Relaxed structures: P21/c Bi2O3(11-1) on F-43m BP(110)

1 cell of Bi2O3(11-1) on 5 of BP(110), with [101] along [1-11]; the film is strained by +4.7% and −4.7% in the plane and −0.1% along its normal. The learned potential PET-MAD placed the film on the substrate, for up to three pairs of terminations. DFT then relaxed up to 6 Å on each side of the interface, with the rest of the substrate held and the rest of the film rigid, and the same atoms of each slab alone.

The interface (70 B, 40 Bi, 60 O and 70 P atoms), relaxed in r2SCAN+rVV10:
240
Lattice="-6.4021 4.527 0 -3.201 -9.0539 0 0 0 57.6" pbc="T T F"
P -3.201 -7.967 6.83
P -6.402 -3.44 6.83
P -3.201 -3.44 6.83
P -6.402 1.087 6.83
P -3.201 1.087 6.83
B -4.801 -7.025 7.301
B -8.002 -2.498 7.301
B -4.801 -2.498 7.301
B -1.599 -2.498 7.301
B -4.801 2.029 7.301
B -3.201 -9.05 8.549
B -6.402 -4.523 8.549
B -3.201 -4.523 8.549
B -6.402 0.004 8.549
B -3.201 0.004 8.549
P -8.002 -5.627 8.571
P -4.801 -5.627 8.571
P -8.002 -1.1 8.571
P -4.801 -1.1 8.571
P -1.6 -1.1 8.571
P -3.2 -7.926 10.169
B -4.801 -6.792 10.182
P -6.401 -3.399 10.169
P -3.2 -3.399 10.169
B -8.002 -2.265 10.182
B -4.801 -2.265 10.182
B -1.599 -2.265 10.182
P -6.401 1.128 10.169
P -3.2 1.128 10.169
B -4.801 2.262 10.182
P -4.802 -5.659 11.775
B -6.402 -4.527 11.775
B -3.201 -4.527 11.775
P -8.003 -1.132 11.775
P -4.802 -1.132 11.775
P -1.601 -1.132 11.775
B -6.402 0 11.775
B -3.201 0 11.775
B 0 0 11.775
P -4.802 3.395 11.775
P -3.201 -7.922 13.376
B -4.802 -6.79 13.376
P -6.402 -3.395 13.376
P -3.201 -3.395 13.376
B -8.003 -2.264 13.376
B -4.802 -2.264 13.376
B -1.6 -2.264 13.376
P -6.402 1.132 13.376
P -3.201 1.132 13.376
B -4.802 2.263 13.376
P -4.802 -5.659 14.976
B -6.402 -4.527 14.976
B -3.201 -4.527 14.976
P -8.003 -1.132 14.976
P -4.802 -1.132 14.976
P -1.601 -1.132 14.976
B -6.402 0 14.976
B -3.201 0 14.976
B 0 0 14.976
P -4.802 3.395 14.976
P -3.201 -7.922 16.577
B -4.802 -6.79 16.577
P -6.402 -3.395 16.577
P -3.201 -3.395 16.577
B -8.003 -2.264 16.577
B -4.802 -2.264 16.577
B -1.6 -2.264 16.577
P -6.402 1.132 16.577
P -3.201 1.132 16.577
B -4.802 2.263 16.577
P -4.802 -5.659 18.177
B -6.402 -4.527 18.177
B -3.201 -4.527 18.177
P -8.003 -1.132 18.177
P -4.802 -1.132 18.177
P -1.601 -1.132 18.177
B -6.402 0 18.177
B -3.201 0 18.177
B 0 0 18.177
P -4.802 3.395 18.177
P -3.201 -7.922 19.778
B -4.802 -6.79 19.778
P -6.402 -3.395 19.778
P -3.201 -3.395 19.778
B -8.003 -2.264 19.778
B -4.802 -2.264 19.778
B -1.6 -2.264 19.778
P -6.402 1.132 19.778
P -3.201 1.132 19.778
B -4.802 2.263 19.778
P -4.802 -5.659 21.378
B -6.402 -4.527 21.378
B -3.201 -4.527 21.378
P -8.003 -1.132 21.378
P -4.802 -1.132 21.378
P -1.601 -1.132 21.378
B -6.402 0 21.378
B -3.201 0 21.378
B 0 0 21.378
P -4.802 3.395 21.378
P -3.202 -7.919 22.976
B -4.8 -6.787 22.983
P -6.405 -3.39 22.973
P -3.201 -3.401 22.993
B -8.002 -2.259 22.985
B -4.797 -2.267 22.972
B -1.598 -2.266 22.984
P -6.401 1.129 22.98
P -3.197 1.13 22.98
B -4.8 2.26 22.973
P -4.808 -5.652 24.583
B -6.403 -4.53 24.567
B -3.192 -4.532 24.618
P -7.998 -1.125 24.591
P -4.795 -1.137 24.561
P -1.599 -1.146 24.591
B -6.393 -0.005 24.582
B -3.194 -0.014 24.584
P -4.804 3.393 24.568
B -6.4 4.523 24.575
B -4.771 -2.291 26.15
B -4.8 2.228 26.137
P -3.191 -7.845 26.165
B -4.815 -6.776 26.193
P -3.202 -3.431 26.247
P -6.401 -3.348 26.165
B -1.593 -2.294 26.2
B -7.984 -2.22 26.22
P -6.401 1.111 26.193
P -3.201 1.132 26.17
B -6.371 -4.763 27.419
B -6.359 4.347 27.423
P -4.771 -1.112 27.657
P -4.82 -5.709 27.842
P -1.568 -1.09 27.772
B -6.358 -0.052 27.767
P -4.789 3.365 27.785
P -7.96 -1.145 27.871
B -3.189 0.075 27.859
B -3.185 -4.55 28.012
O -3.296 0.708 29.104
O -3.261 -3.932 29.265
Bi -5.632 1.088 29.79
Bi -3.055 -1.915 30.049
O -3.406 -7.566 30.132
Bi -8.441 -4.693 30.762
O -1.198 -2.772 30.843
O -5.972 -0.832 30.793
Bi -8.205 -1.244 30.98
O -6.309 -5.676 31.19
Bi -5.16 -7.543 31.292
O -7.423 -3.123 31.735
O -3.308 -1.418 32.186
Bi -5.198 -4.342 32.442
O -6.506 4.095 32.483
O -4.044 -6.178 32.585
O -5.306 1.138 32.707
Bi -5.282 -0.983 32.973
O -7.826 -0.272 33.042
Bi -7.302 1.96 32.964
O -6.439 -4.684 34.143
Bi -8.963 -4.146 34.417
Bi -3.651 1.831 34.503
O -3.925 -3.699 34.687
O -5.745 2.825 34.928
Bi -2.41 -5.397 34.959
O -4.295 -0.199 34.96
O -1.446 0.857 35.165
O -6.68 -1.971 35.659
Bi -2.601 -1.926 35.715
Bi -5.57 -3.915 36.062
O -1.491 -3.869 36.126
O -3.518 2.347 36.614
O -8.823 -4.14 36.849
Bi -5.753 -0.445 36.823
O -3.778 -5.67 36.926
O -4.246 -2.188 37.081
Bi -4.515 -7.757 37.256
Bi -5.617 2.843 37.408
O -1.646 -1.087 37.552
O -6.924 -0.973 38.697
Bi -2.953 -4.912 38.841
Bi -7.257 -3.364 38.993
O -4.321 0.119 39.169
O -7.991 -5.451 39.322
O -2.945 -6.984 39.399
Bi -2.81 -1.625 39.431
O -5.048 -4.425 39.637
O -7.08 1.802 40.131
Bi -3.001 1.846 40.187
Bi -5.97 -0.143 40.534
O -1.892 -0.097 40.598
O -7.12 -2.935 41.086
O -2.821 -4.894 41.321
Bi -6.153 3.327 41.295
O -4.178 -1.898 41.398
O -4.647 1.584 41.553
Bi -4.915 -3.985 41.728
Bi -2.816 -6.966 41.88
O -5.248 -6.368 42.024
O -0.922 -1.728 43.169
Bi -3.353 -1.139 43.313
Bi -7.658 0.408 43.465
O -7.922 -5.163 43.641
O -8.392 -1.679 43.793
O -3.345 -3.212 43.871
Bi -3.211 2.147 43.903
O -5.448 -0.653 44.109
O -4.28 -8.007 44.603
Bi -6.603 -3.436 44.658
Bi -6.371 3.63 45.006
O -5.493 -5.378 45.07
O -7.52 0.837 45.558
Bi -3.353 -6.481 45.767
O -3.222 -1.122 45.793
O -4.579 1.874 45.87
O -8.253 -3.679 46.01
Bi -5.384 -0.181 46.169
Bi -3.343 -3.161 46.329
O -5.606 -2.604 46.412
O -4.547 -7.058 47.67
Bi -6.895 -6.349 47.779
Bi -1.602 -0.337 47.932
O -8.353 -1.443 48.089
O -2.652 -2.282 48.336
Bi -6.921 -3.118 48.399
O -3.73 0.64 48.521
O -5.856 3.187 48.54
O -4.654 -4.228 48.95
Bi -6.898 0.312 49.174
O -5.811 -1.596 49.393
Bi -3.514 -6.176 49.56
O -1.471 -0.089 50.021
O -8.339 -3.356 50.113
Bi -3.744 -2.757 50.065
O -6.741 -6.183 50.184
O -2.247 -4.39 50.387
Bi -5.786 3.739 50.596
Bi -3.674 0.864 50.691
O -5.789 1.082 50.802

The strained slab of P21/c Bi2O3(11-1) alone (40 Bi and 60 O atoms), relaxed in r2SCAN+rVV10:
100
Lattice="-6.4021 4.527 0 -3.201 -9.0539 0 0 0 34.56" pbc="T T F"
O -3.209 0.602 6.85
Bi -5.322 0.793 6.939
Bi -3.212 -2.059 7.033
O -3.545 -7.52 7.269
O -5.434 -1.21 7.449
O -3.844 -4.009 7.543
Bi -8.45 -4.61 7.605
O -1.116 -2.736 7.627
Bi -2.266 -5.728 8.092
O -6.364 -5.78 8.264
Bi -2.099 1.355 8.483
O -7.547 -3.135 8.708
O -3.14 -1.475 9.084
O -5.269 1.035 9.103
Bi -5.248 -4.264 9.256
O -6.339 3.959 9.329
O -3.83 -5.939 9.563
Bi -0.977 -2.521 9.705
Bi -5.287 -1.035 9.867
O -7.653 -0.322 9.962
O -6.567 -4.757 11.24
Bi -8.85 -4.198 11.325
Bi -3.616 1.888 11.472
O -3.911 -3.688 11.637
O -4.459 -0.149 11.728
Bi -2.411 -5.417 11.885
O -5.746 2.804 11.853
O -1.447 0.837 12.091
O -6.681 -1.991 12.585
Bi -2.602 -1.946 12.64
Bi -5.57 -3.935 12.988
O -1.492 -3.889 13.052
O -3.519 2.327 13.54
Bi -5.753 -0.465 13.749
O -8.824 -4.16 13.775
O -3.779 -5.69 13.852
O -4.247 -2.208 14.007
Bi -4.515 -7.778 14.181
Bi -5.618 2.823 14.334
O -1.647 -1.107 14.478
O -6.924 -0.993 15.623
Bi -2.954 -4.932 15.767
Bi -7.258 -3.384 15.919
O -4.321 0.098 16.095
O -7.992 -5.471 16.247
O -2.945 -7.004 16.325
Bi -2.811 -1.645 16.357
O -5.048 -4.445 16.563
O -7.081 1.781 17.057
Bi -3.002 1.826 17.112
Bi -5.971 -0.163 17.46
O -1.892 -0.117 17.524
O -7.12 -2.955 18.012
O -2.822 -4.915 18.247
Bi -6.154 3.307 18.221
O -4.179 -1.918 18.324
O -4.647 1.564 18.479
Bi -4.916 -4.005 18.653
Bi -2.817 -6.986 18.805
O -5.249 -6.389 18.949
O -0.923 -1.748 20.095
Bi -3.354 -1.159 20.239
Bi -7.658 0.388 20.391
O -7.923 -5.183 20.567
O -8.392 -1.699 20.719
O -3.346 -3.232 20.797
Bi -3.211 2.127 20.828
O -5.449 -0.673 21.034
O -4.28 -8.027 21.528
Bi -6.603 -3.456 21.584
Bi -6.371 3.61 21.931
O -5.494 -5.399 21.996
O -7.521 0.817 22.484
Bi -3.353 -6.501 22.692
O -3.222 -1.142 22.718
O -4.579 1.854 22.796
O -8.253 -3.699 22.935
Bi -5.385 -0.201 23.094
Bi -3.343 -3.182 23.254
O -5.607 -2.624 23.338
O -4.547 -7.078 24.596
Bi -6.895 -6.369 24.704
Bi -1.603 -0.357 24.857
O -8.354 -1.463 25.014
Bi -6.922 -3.138 25.324
O -2.653 -2.302 25.261
O -3.731 0.62 25.447
O -5.856 3.167 25.465
O -4.654 -4.248 25.876
Bi -6.898 0.292 26.1
O -5.811 -1.616 26.319
Bi -3.515 -6.196 26.486
O -1.472 -0.11 26.947
O -8.34 -3.376 27.038
Bi -3.745 -2.777 26.991
O -6.742 -6.203 27.11
O -2.247 -4.41 27.313
Bi -5.786 3.719 27.522
Bi -3.675 0.844 27.616
O -5.789 1.062 27.728
